Relaxed crystal structures

Cu7Si3 (Im-3m), relaxed in r2SCAN:
{"group": "Im-3m", "cell": {"a": 8.095}, "sites": [["Si", "12e", 0.3452, 0, 0], ["Cu", "12d", 0.25, 0, 0.5], ["Cu", "16f", 0.1603, 0.1603, 0.1603]]}

Ni3Ga4Si3 (Im-3m), relaxed in r2SCAN:
{"group": "Im-3m", "cell": {"a": 8.236}, "sites": [["Ni", "12e", 0.3555, 0, 0], ["Si", "12d", 0.25, 0, 0.5], ["Ga", "16f", 0.1638, 0.1638, 0.1638]]}

Ni3Ga3Si4 (Im-3m), relaxed in r2SCAN:
{"group": "Im-3m", "cell": {"a": 8.142}, "sites": [["Ni", "12e", 0.3305, 0, 0], ["Ga", "12d", 0.25, 0, 0.5], ["Si", "16f", 0.1655, 0.1655, 0.1655]]}
